Relaxed structures: P21 AsS2(100) on Cmcm Ta3N5(001)

1 cell of AsS2(100) on 4 of Ta3N5(001), with [001] along [100]; the film is strained by +2.4% and −2.4% in the plane and +0.5% along its normal. The learned potential PET-MAD placed the film on the substrate, for up to three pairs of terminations. DFT then relaxed up to 6 Å on each side of the interface, with the rest of the substrate held and the rest of the film rigid, and the same atoms of each slab alone.

The interface (32 As, 100 N, 64 S and 60 Ta atoms), relaxed in r2SCAN+rVV10:
256
Lattice="-7.7481 0 0 0 -10.2404 0 0 0 67.2" pbc="T T F"
N -5.814 -8.221 6.875
N -1.94 -8.221 6.875
N -3.877 -3.101 6.875
N -0.003 -3.101 6.875
Ta -3.877 -8.779 7.141
Ta -0.003 -8.779 7.141
Ta -5.814 -3.659 7.141
Ta -1.94 -3.659 7.141
N -5.813 -5.424 7.598
N -1.939 -5.424 7.598
N -3.876 -0.303 7.598
N -0.002 -0.303 7.598
Ta -5.812 -7 8.701
Ta -1.938 -7 8.701
Ta -3.875 -1.879 8.701
Ta -0.001 -1.879 8.701
N -3.875 -7.733 8.81
N -0.001 -7.733 8.81
N -5.812 -2.613 8.81
N -1.938 -2.613 8.81
N -5.809 -5.583 10.209
N -1.935 -5.583 10.209
N -7.746 -0.463 10.209
N -3.873 -0.463 10.209
N -5.812 -8.254 10.612
N -1.938 -8.254 10.612
N -3.875 -3.133 10.612
N -0.001 -3.133 10.612
Ta -7.745 -8.86 10.81
Ta -3.872 -8.86 10.81
Ta -5.809 -3.74 10.81
Ta -1.935 -3.74 10.81
Ta -5.811 -6.489 12.022
Ta -1.937 -6.489 12.022
Ta -3.874 -1.369 12.022
Ta 0 -1.369 12.022
N -3.874 -7.083 12.162
N 0 -7.083 12.162
N -5.811 -1.963 12.162
N -1.937 -1.963 12.162
N -3.874 -9.759 12.63
N 0 -9.759 12.63
N -5.811 -4.639 12.63
N -1.937 -4.639 12.63
Ta -3.874 -8.224 13.974
Ta 0 -8.224 13.974
N -5.811 -7.547 13.974
N -1.937 -7.547 13.974
Ta -5.811 -3.104 13.974
Ta -1.937 -3.104 13.974
N -3.874 -2.426 13.974
N 0 -2.426 13.974
N -3.874 -9.759 15.318
N 0 -9.759 15.318
N -5.811 -4.639 15.318
N -1.937 -4.639 15.318
N -3.874 -7.083 15.785
N 0 -7.083 15.785
N -5.811 -1.963 15.785
N -1.937 -1.963 15.785
Ta -5.811 -6.489 15.925
Ta -1.937 -6.489 15.925
Ta -3.874 -1.369 15.925
Ta 0 -1.369 15.925
Ta -3.874 -8.872 17.158
Ta 0 -8.872 17.158
Ta -5.811 -3.752 17.158
Ta -1.937 -3.752 17.158
N -5.811 -8.278 17.298
N -1.937 -8.278 17.298
N -3.874 -3.158 17.298
N 0 -3.158 17.298
N -5.811 -5.602 17.766
N -1.937 -5.602 17.766
N -3.874 -0.482 17.766
N 0 -0.482 17.766
N -3.874 -7.814 19.11
N 0 -7.814 19.11
Ta -5.811 -7.136 19.11
Ta -1.937 -7.136 19.11
N -5.811 -2.694 19.11
N -1.937 -2.694 19.11
Ta -3.874 -2.016 19.11
Ta 0 -2.016 19.11
N -5.811 -5.602 20.454
N -1.937 -5.602 20.454
N -3.874 -0.482 20.454
N 0 -0.482 20.454
N -5.811 -8.278 20.921
N -1.937 -8.278 20.921
N -3.874 -3.158 20.921
N 0 -3.158 20.921
Ta -3.874 -8.872 21.061
Ta 0 -8.872 21.061
Ta -5.811 -3.752 21.061
Ta -1.937 -3.752 21.061
Ta -5.811 -6.489 22.294
Ta -1.937 -6.489 22.294
Ta -3.874 -1.369 22.294
Ta 0 -1.369 22.294
N -3.874 -7.083 22.434
N 0 -7.083 22.434
N -5.811 -1.963 22.434
N -1.937 -1.963 22.434
N -3.874 -9.759 22.902
N 0 -9.759 22.902
N -5.811 -4.639 22.902
N -1.937 -4.639 22.902
Ta -3.874 -8.224 24.246
Ta 0 -8.224 24.246
N -5.811 -7.547 24.246
N -1.937 -7.547 24.246
Ta -5.811 -3.104 24.246
Ta -1.937 -3.104 24.246
N -3.874 -2.426 24.246
N 0 -2.426 24.246
N -3.874 -9.759 25.59
N 0 -9.759 25.59
N -5.811 -4.639 25.59
N -1.937 -4.639 25.59
N -3.874 -7.083 26.057
N 0 -7.083 26.057
N -5.811 -1.963 26.057
N -1.937 -1.963 26.057
Ta -5.811 -6.489 26.197
Ta -1.937 -6.489 26.197
Ta -3.874 -1.369 26.197
Ta 0 -1.369 26.197
Ta -3.859 -8.883 27.411
Ta -0.022 -8.885 27.415
Ta -5.814 -3.697 27.398
Ta -1.928 -3.737 27.415
N -5.817 -8.257 27.584
N -1.941 -8.29 27.583
N -7.739 -3.154 27.583
N -3.871 -3.148 27.597
N -1.943 -5.601 28.005
N -7.738 -0.48 28.021
N -3.857 -0.477 28.01
N -5.822 -5.571 28.065
Ta -5.821 -7.071 29.316
N -7.729 -7.797 29.399
N -3.925 -7.781 29.394
N -5.802 -2.666 29.407
N -1.91 -2.651 29.394
Ta -1.953 -7.084 29.452
Ta -3.849 -1.953 29.492
Ta -7.743 -1.926 29.528
N -1.915 -5.569 30.673
N -3.997 -0.393 30.658
N -5.753 -5.594 30.846
N -7.721 -0.439 30.757
N -1.974 -8.433 31.038
Ta -3.88 -8.891 31.139
Ta -0.07 -8.894 31.137
Ta -1.909 -3.794 31.116
Ta -5.767 -3.691 31.148
N -7.722 -3.213 31.226
N -3.835 -3.174 31.183
N -5.845 -8.162 31.363
As -5.919 -6.591 32.407
S -3.614 -6.828 33.219
S -0.463 -8.154 33.525
S -5.76 -3.772 33.649
S -1.901 -4.074 33.694
S -3.681 -8.791 33.769
As -1.637 -1.852 34.249
S -7.157 -9.709 34.294
As -3.975 -4.087 34.919
As -5.309 -9.27 35.489
S -3.537 -1.895 35.49
S -0.013 -2.028 35.835
S -5.573 -7.183 36.197
As -7.706 -4.197 36.336
S -2.032 -7.166 36.479
As -1.827 -9.401 36.852
S -5.844 -3.929 37.678
As -3.892 -7.132 37.849
S -1.655 -4.266 37.922
S -0.015 -9.434 38.236
S -3.62 -9.324 38.303
S -5.928 -2.081 38.574
As -7.682 -7.279 38.848
S -1.684 -2.412 38.785
S -5.858 -7.546 40.25
As -7.61 -2.153 40.193
S -1.618 -7.233 40.463
S -7.491 -4.317 40.776
S -3.981 -4.273 40.778
S -5.947 -9.402 41.099
As -3.755 -2.055 41.113
S -1.687 -9.09 41.314
As -5.742 -4.301 42.265
S -5.511 -2.078 42.622
S -1.999 -2.05 42.621
As -7.629 -9.351 42.737
As -1.877 -4.218 43.181
S -7.487 -7.188 43.305
S -3.989 -7.212 43.306
As -3.762 -9.437 43.666
S -0.077 -3.934 44.604
As -5.733 -7.184 44.821
S -3.543 -4.271 44.831
S -5.526 -9.407 45.15
S -2.013 -9.445 45.156
S -0.13 -2.081 45.465
As -1.884 -7.279 45.739
S -3.634 -2.412 45.676
S -0.06 -7.546 47.141
As -1.812 -2.153 47.084
S -3.568 -7.233 47.354
S -5.931 -4.273 47.669
S -1.693 -4.317 47.667
S -0.149 -9.402 47.99
As -5.705 -2.055 48.004
S -3.637 -9.09 48.205
As -7.692 -4.301 49.156
S -7.46 -2.078 49.513
S -3.949 -2.05 49.512
As -1.831 -9.351 49.628
As -3.827 -4.218 50.072
S -5.939 -7.212 50.197
S -1.689 -7.188 50.196
As -5.712 -9.437 50.557
S -2.027 -3.934 51.495
As -7.683 -7.184 51.712
S -5.493 -4.271 51.722
S -7.476 -9.407 52.041
S -3.963 -9.445 52.047
S -2.08 -2.081 52.356
As -3.834 -7.279 52.63
S -5.584 -2.412 52.567
S -2.01 -7.546 54.032
As -3.762 -2.153 53.975
S -5.518 -7.233 54.245
S -3.643 -4.317 54.558
S -0.133 -4.273 54.56
As -7.658 -2.053 54.823
S -2.062 -9.361 54.942
S -5.554 -9.042 55.181
As -1.901 -4.275 56.032
S -5.917 -1.994 56.337
S -1.686 -2.034 56.319
As -3.734 -9.245 56.573
S -3.592 -7.087 57.136
As -5.854 -4.086 57.128
S -7.704 -7.185 57.418
As -7.59 -9.44 57.845
S -4.042 -3.718 58.53
As -1.867 -7.041 58.645
S -7.458 -3.887 58.828
S -3.97 -1.705 58.844
S -1.717 -9.245 59.16
S -7.659 -1.922 59.313
S -5.942 -9.306 59.497
As -5.698 -1.159 60.274

The strained slab of P21 AsS2(100) alone (32 As and 64 S atoms), relaxed in r2SCAN+rVV10:
96
Lattice="-7.7481 0 0 0 -10.2404 0 0 0 40.96" pbc="T T F"
As -5.694 -6.296 6.596
S -5.447 -4.19 7.368
S -3.75 -7.024 7.622
S -1.935 -4.18 7.788
S -7.439 -6.806 8.027
S -3.958 -9.002 8.088
As -1.8 -1.97 8.228
S -7.39 -8.827 8.374
As -3.849 -4.327 9.066
S -3.722 -2.066 9.465
S -0.061 -1.98 9.734
As -5.579 -9.201 9.763
As -7.69 -4.136 10.329
S -1.977 -7.175 10.586
S -5.516 -7.114 10.565
As -1.765 -9.409 10.858
S -5.853 -3.895 11.7
S -1.633 -4.226 11.924
As -3.777 -7.197 12.074
S -7.735 -9.435 12.311
S -3.572 -9.434 12.305
S -5.917 -2.075 12.643
As -7.671 -7.273 12.917
S -1.673 -2.405 12.854
S -5.848 -7.54 14.319
As -7.599 -2.146 14.262
S -1.607 -7.226 14.532
S -7.48 -4.311 14.845
S -3.97 -4.266 14.847
S -5.936 -9.396 15.168
As -3.744 -2.048 15.182
S -1.676 -9.083 15.383
As -5.731 -4.294 16.334
S -5.5 -2.071 16.691
S -1.988 -2.043 16.69
As -7.618 -9.345 16.806
As -1.866 -4.211 17.25
S -7.476 -7.181 17.374
S -3.978 -7.206 17.375
As -3.751 -9.43 17.735
S -0.066 -3.927 18.673
As -5.722 -7.178 18.89
S -3.532 -4.264 18.9
S -5.515 -9.4 19.219
S -2.002 -9.438 19.225
S -0.119 -2.075 19.534
S -3.623 -2.405 19.745
As -1.873 -7.273 19.808
S -0.05 -7.54 21.21
As -1.801 -2.146 21.153
S -3.557 -7.226 21.423
S -5.92 -4.266 21.738
S -1.682 -4.311 21.736
S -0.138 -9.396 22.059
As -5.694 -2.048 22.073
S -3.626 -9.083 22.274
As -7.681 -4.294 23.225
S -7.45 -2.071 23.582
S -3.938 -2.043 23.581
As -1.82 -9.345 23.697
As -3.816 -4.211 24.141
S -5.928 -7.206 24.266
S -1.678 -7.181 24.265
As -5.701 -9.43 24.627
S -2.016 -3.927 25.564
As -7.672 -7.178 25.781
S -5.482 -4.264 25.791
S -7.465 -9.4 26.11
S -3.952 -9.438 26.116
S -2.069 -2.075 26.425
S -5.573 -2.405 26.636
As -3.823 -7.273 26.699
As -3.751 -2.146 28.044
S -1.999 -7.54 28.101
S -5.507 -7.226 28.314
S -3.632 -4.311 28.627
S -0.122 -4.266 28.629
As -7.647 -2.046 28.892
S -2.051 -9.354 29.011
S -5.543 -9.036 29.25
As -1.89 -4.268 30.101
S -5.906 -1.988 30.406
S -1.675 -2.027 30.388
As -3.723 -9.239 30.642
S -3.581 -7.08 31.205
As -5.843 -4.079 31.197
S -7.693 -7.178 31.487
As -7.579 -9.433 31.914
S -4.031 -3.711 32.599
As -1.856 -7.035 32.714
S -7.448 -3.88 32.898
S -3.959 -1.698 32.913
S -1.706 -9.239 33.228
S -7.648 -1.916 33.382
S -5.931 -9.299 33.566
As -5.687 -1.153 34.343
